Relaxed structures from a DFT study of a vacancy of S in free-standing monolayer WS2 (2H) under 2% biaxial tension

They can include metastable forms and reference structures, such as a clean host or a free molecule. Learned potentials proposed many of the starting structures, and made any amorphous part.

A slab (S71W36, charge -2, net moment 2 μB), relaxed in HSE06:
107
Lattice="19.3326 0 0 -9.6663 16.7425 0 0 0 19" pbc="T T F"
S -0.001 1.86 7.899
S 3.242 1.853 7.952
S 6.447 1.86 8.014
S 9.666 1.86 8.027
S 12.885 1.86 8.014
S 16.09 1.853 7.953
S 8.055 4.65 8.028
S 11.276 4.65 8.028
S -1.615 4.673 7.952
S 1.614 4.671 7.953
S 4.834 4.651 8.012
S 14.498 4.652 8.012
S -3.224 7.445 8.014
S 3.223 7.444 8.014
S 6.443 7.442 8.028
S 9.666 7.441 8.033
S 12.888 7.442 8.028
S 0 7.454 8.001
S -4.833 10.232 8.027
S -1.612 10.236 8.02
S 1.611 10.236 8.02
S 4.833 10.232 8.027
S 8.054 10.232 8.028
S 11.278 10.232 8.028
S -6.442 13.019 8.014
S -3.218 13.019 8.02
S 0 13.022 8.023
S 3.218 13.019 8.02
S 6.442 13.019 8.014
S 9.666 13.02 8.012
S -8.039 15.799 7.953
S -4.822 15.806 8.001
S -1.607 15.81 8.02
S 1.607 15.81 8.02
S 4.822 15.806 8.001
S 8.039 15.799 7.953
W 0 0.019 9.43
W -1.595 2.782 9.43
W 1.595 2.779 9.43
W 3.211 0.007 9.507
W 16.123 0.007 9.507
W 4.817 2.783 9.532
W 14.515 2.783 9.532
W -3.208 5.571 9.532
W -0.001 5.567 9.507
W 3.207 5.571 9.532
W -1.608 8.371 9.548
W 1.608 8.37 9.548
W -8.057 13.97 9.532
W -4.833 13.955 9.547
W 4.832 13.955 9.548
W 8.056 13.97 9.532
W -3.224 16.74 9.548
W 3.224 16.74 9.548
W 8.051 2.787 9.56
W 11.282 2.787 9.56
W 6.438 5.577 9.557
W 9.666 5.579 9.566
W 12.894 5.577 9.557
W -4.828 8.369 9.56
W 4.828 8.369 9.56
W 8.053 8.372 9.566
W 11.279 8.372 9.566
W -6.444 11.167 9.56
W -3.22 11.163 9.56
W 0 11.162 9.558
W 3.22 11.163 9.56
W 6.443 11.167 9.56
W 9.666 11.169 9.557
W -1.611 13.952 9.558
W 1.611 13.952 9.558
W 0 16.74 9.56
S 3.136 1.861 11.035
S 16.197 1.862 11.034
S -1.569 4.576 11.034
S 1.568 4.575 11.033
S -8.099 15.887 11.033
S 8.099 15.887 11.034
S 6.42 1.857 11.084
S 9.666 1.858 11.096
S 12.913 1.857 11.084
S 4.808 4.637 11.075
S 8.047 4.646 11.097
S 11.285 4.646 11.097
S 14.523 4.637 11.074
S -3.208 7.422 11.084
S 0 7.413 11.067
S 3.207 7.422 11.084
S 6.436 7.436 11.097
S 9.666 7.441 11.101
S 12.895 7.436 11.097
S -4.831 10.233 11.096
S -1.609 10.225 11.092
S 1.609 10.225 11.092
S 4.831 10.233 11.096
S 8.055 10.24 11.097
S 11.277 10.24 11.097
S -6.454 13.045 11.084
S -3.227 13.027 11.092
S 0 13.022 11.095
S 3.226 13.027 11.092
S 6.453 13.044 11.084
S 9.666 13.05 11.075
S -4.857 15.826 11.067
S -1.617 15.814 11.092
S 1.617 15.814 11.092
S 4.857 15.826 11.067

A slab (S71W36), relaxed in rev-vdW-DF2:
107
Lattice="19.4202 0 0 -9.7101 16.8184 0 0 0 19" pbc="T T F"
S 0.001 1.868 7.876
S 3.222 1.89 7.952
S 6.469 1.875 7.999
S 9.711 1.873 8.009
S 12.953 1.875 8
S 16.199 1.891 7.953
S -1.63 4.648 7.952
S 1.629 4.646 7.953
S 4.857 4.672 7.999
S 8.092 4.673 8.013
S 11.329 4.673 8.014
S 14.563 4.673 8
S -3.24 7.467 7.999
S 0 7.469 7.984
S 3.24 7.466 7.999
S 6.475 7.474 8.013
S 9.71 7.475 8.018
S 12.945 7.474 8.014
S -4.859 10.275 8.009
S -1.62 10.275 7.999
S 1.621 10.275 7.999
S 4.86 10.275 8.009
S 8.093 10.277 8.014
S 11.327 10.277 8.014
S -6.482 13.082 7.999
S -3.24 13.08 7.999
S 0.001 13.081 8
S 3.241 13.08 8
S 6.483 13.082 8
S 9.71 13.079 8
S -8.118 15.886 7.953
S -4.859 15.886 7.984
S -1.619 15.887 7.999
S 1.621 15.887 8
S 4.86 15.886 7.985
S 8.119 15.886 7.953
W 3.204 0.019 9.507
W 6.463 0.004 9.546
W 12.959 0.005 9.547
W 16.218 0.02 9.508
W 0.001 0.076 9.47
W -1.552 2.765 9.469
W 1.553 2.764 9.47
W 4.833 2.803 9.542
W 14.589 2.803 9.543
W -3.225 5.587 9.543
W 0 5.567 9.507
W 3.225 5.585 9.543
W -1.617 8.397 9.546
W 1.617 8.397 9.546
W -8.103 14.035 9.543
W -4.864 14.022 9.546
W 4.866 14.023 9.547
W 8.104 14.035 9.544
W 9.711 0.001 9.555
W 8.086 2.802 9.561
W 11.336 2.802 9.562
W 6.468 5.603 9.563
W 9.71 5.605 9.57
W 12.953 5.603 9.564
W -4.851 8.404 9.562
W 4.851 8.403 9.562
W 8.091 8.41 9.57
W 11.33 8.41 9.57
W -6.475 11.219 9.562
W -3.238 11.211 9.555
W 0.001 11.208 9.551
W 3.238 11.211 9.555
W 6.476 11.219 9.562
W 9.71 11.219 9.564
W -1.621 14.017 9.551
W 1.622 14.017 9.552
S 3.147 1.866 11.059
S 6.449 1.867 11.103
S 9.711 1.866 11.112
S 12.973 1.867 11.104
S 16.275 1.867 11.06
S -1.571 4.594 11.059
S 1.571 4.593 11.059
S 4.836 4.66 11.105
S 8.086 4.667 11.119
S 11.335 4.667 11.119
S 14.585 4.661 11.106
S 0.001 7.434 11.082
S -3.222 7.454 11.104
S 3.223 7.453 11.103
S 6.466 7.471 11.119
S 9.71 7.475 11.124
S 12.954 7.472 11.119
S -4.853 10.279 11.113
S -1.616 10.268 11.103
S 1.617 10.267 11.103
S 4.853 10.278 11.112
S 8.091 10.285 11.119
S 11.33 10.286 11.119
S -6.484 13.104 11.104
S -3.244 13.087 11.103
S 0.001 13.081 11.103
S 3.245 13.088 11.103
S 6.485 13.104 11.104
S 9.711 13.103 11.107
S -4.889 15.904 11.082
S -1.627 15.887 11.103
S 1.629 15.887 11.103
S 4.891 15.904 11.083
S -8.135 15.963 11.059
S 8.137 15.964 11.06

A slab (S71W36, charge -1, net moment 1 μB), relaxed in rev-vdW-DF2:
107
Lattice="19.4202 0 0 -9.7101 16.8184 0 0 0 19" pbc="T T F"
S -0.001 1.885 7.875
S 3.26 1.873 7.93
S 16.157 1.873 7.928
S -1.626 4.663 7.948
S 6.481 1.87 7.993
S 9.71 1.869 8.005
S 12.938 1.87 7.992
S 1.625 4.657 7.952
S 4.86 4.674 7.996
S 8.093 4.675 8.011
S 11.325 4.675 8.011
S 14.558 4.675 7.993
S -3.24 7.47 8
S 0 7.463 7.992
S 3.239 7.468 8.002
S 6.475 7.479 8.017
S 9.709 7.482 8.022
S 12.944 7.48 8.016
S -4.86 10.279 8.015
S -1.619 10.271 8.006
S 1.62 10.271 8.007
S 4.86 10.279 8.016
S 8.094 10.287 8.023
S 11.325 10.288 8.022
S -6.485 13.09 8.007
S -3.237 13.075 8.003
S 0.001 13.073 8.003
S 3.239 13.075 8.004
S 6.485 13.09 8.008
S 9.71 13.094 8.013
S -8.121 15.9 7.968
S -4.847 15.877 7.979
S -1.615 15.879 7.997
S 1.616 15.879 7.997
S 4.85 15.878 7.98
S 8.124 15.903 7.969
W 1.614 2.728 9.443
W 17.802 2.739 9.436
W 3.228 0.019 9.505
W 6.471 0 9.543
W 12.95 0 9.542
W 16.195 0.022 9.505
W 0.007 0.12 9.497
W 4.846 2.795 9.534
W 14.573 2.796 9.531
W -0.001 5.562 9.513
W 3.226 5.583 9.537
W 16.192 5.585 9.534
W -4.858 14.022 9.549
W 8.089 2.8 9.558
W 11.33 2.8 9.557
W 6.47 5.603 9.561
W 9.71 5.607 9.568
W 12.949 5.604 9.559
W -4.85 8.405 9.564
W -1.615 8.394 9.551
W 1.615 8.394 9.552
W 4.85 8.404 9.566
W 8.091 8.416 9.574
W 11.329 8.416 9.573
W -6.475 11.225 9.569
W -3.236 11.21 9.561
W 0 11.205 9.558
W 3.236 11.21 9.562
W 6.475 11.226 9.57
W 9.71 11.231 9.573
W -8.101 14.049 9.553
W -1.618 14.013 9.553
W 1.619 14.013 9.554
W 4.859 14.023 9.55
W 8.102 14.049 9.553
W 0 16.815 9.553
S -1.587 4.566 11.043
S 1.584 4.562 11.045
S 3.172 1.855 11.066
S 6.456 1.864 11.099
S 9.71 1.864 11.109
S 12.965 1.865 11.098
S 16.249 1.86 11.062
S 4.837 4.655 11.097
S 8.086 4.666 11.116
S 11.334 4.667 11.115
S 14.582 4.656 11.094
S -3.223 7.447 11.104
S -0.001 7.426 11.087
S 3.222 7.446 11.106
S 6.467 7.47 11.12
S 9.71 7.477 11.125
S 12.953 7.471 11.118
S -4.853 10.279 11.117
S -1.616 10.264 11.109
S 1.616 10.264 11.11
S 4.853 10.279 11.118
S 8.091 10.292 11.125
S 11.33 10.292 11.125
S -6.481 13.112 11.11
S -3.24 13.085 11.107
S 0 13.078 11.107
S 3.241 13.086 11.108
S 6.482 13.113 11.111
S 9.71 13.119 11.115
S -4.877 15.901 11.083
S -1.624 15.884 11.102
S 1.625 15.885 11.102
S 4.879 15.903 11.083
S -8.123 15.986 11.071
S 8.129 15.989 11.068

A slab (S71W36, charge -2, net moment 2 μB), relaxed in rev-vdW-DF2:
107
Lattice="19.4202 0 0 -9.7101 16.8184 0 0 0 19" pbc="T T F"
S -0.003 1.872 7.879
S 3.247 1.871 7.936
S 16.171 1.87 7.934
S -1.627 4.682 7.935
S 1.622 4.671 7.942
S -8.09 15.878 7.94
S 8.095 15.881 7.942
S 6.473 1.871 7.999
S 9.71 1.87 8.011
S 12.946 1.871 7.998
S 4.854 4.672 8
S 8.091 4.672 8.016
S 11.327 4.672 8.015
S 14.563 4.673 7.996
S -3.239 7.475 7.998
S 0 7.479 7.983
S 3.237 7.471 8.001
S 6.473 7.475 8.017
S 9.709 7.476 8.021
S 12.946 7.476 8.015
S -4.858 10.278 8.011
S -1.619 10.28 8.003
S 1.62 10.28 8.004
S 4.857 10.277 8.013
S 8.092 10.279 8.017
S 11.327 10.279 8.016
S -6.477 13.082 8
S -3.234 13.078 8.002
S 0.001 13.08 8.004
S 3.236 13.078 8.004
S 6.477 13.083 8.001
S 9.71 13.083 8.001
S -4.848 15.88 7.981
S -1.614 15.883 8.002
S 1.616 15.883 8.003
S 4.851 15.881 7.983
W 0.01 0.045 9.445
W -1.597 2.79 9.434
W 1.591 2.77 9.443
W 3.219 0.013 9.501
W 16.206 0.015 9.502
W 4.831 2.794 9.535
W 14.587 2.796 9.532
W -3.22 5.591 9.533
W -0.004 5.579 9.503
W 3.216 5.587 9.535
W -1.613 8.404 9.545
W 1.613 8.404 9.546
W -8.096 14.043 9.537
W -4.855 14.021 9.545
W 4.857 14.023 9.546
W 8.098 14.043 9.536
W -3.242 16.815 9.544
W 3.244 16.816 9.545
W 8.087 2.8 9.561
W 11.333 2.8 9.56
W 6.464 5.601 9.56
W 9.709 5.604 9.569
W 12.954 5.602 9.559
W -4.851 8.407 9.561
W 4.849 8.405 9.563
W 8.09 8.411 9.57
W 11.329 8.41 9.569
W -6.474 11.219 9.562
W -3.235 11.212 9.558
W 0 11.211 9.555
W 3.236 11.213 9.559
W 6.474 11.219 9.563
W 9.71 11.223 9.561
W -1.618 14.015 9.554
W 1.62 14.016 9.554
W 0.001 16.817 9.557
S 16.275 1.87 11.05
S -1.576 4.592 11.05
S 1.568 4.584 11.048
S 8.142 15.971 11.05
S 3.148 1.863 11.055
S 6.448 1.863 11.098
S 9.71 1.865 11.11
S 12.973 1.865 11.098
S 4.826 4.655 11.093
S 8.082 4.667 11.114
S 11.337 4.667 11.114
S 14.591 4.657 11.091
S -0.001 7.437 11.078
S -3.22 7.454 11.098
S 3.218 7.452 11.1
S 6.464 7.469 11.115
S 9.71 7.475 11.121
S 12.955 7.469 11.114
S -4.852 10.28 11.111
S -1.616 10.269 11.104
S 1.616 10.27 11.104
S 4.852 10.28 11.112
S 8.092 10.289 11.116
S 11.328 10.289 11.115
S -6.482 13.107 11.099
S -3.241 13.086 11.103
S 0 13.081 11.106
S 3.243 13.087 11.104
S 6.483 13.108 11.1
S 9.711 13.115 11.094
S -4.884 15.901 11.077
S -1.625 15.885 11.103
S 1.627 15.886 11.103
S 4.887 15.903 11.078
S -8.132 15.969 11.053
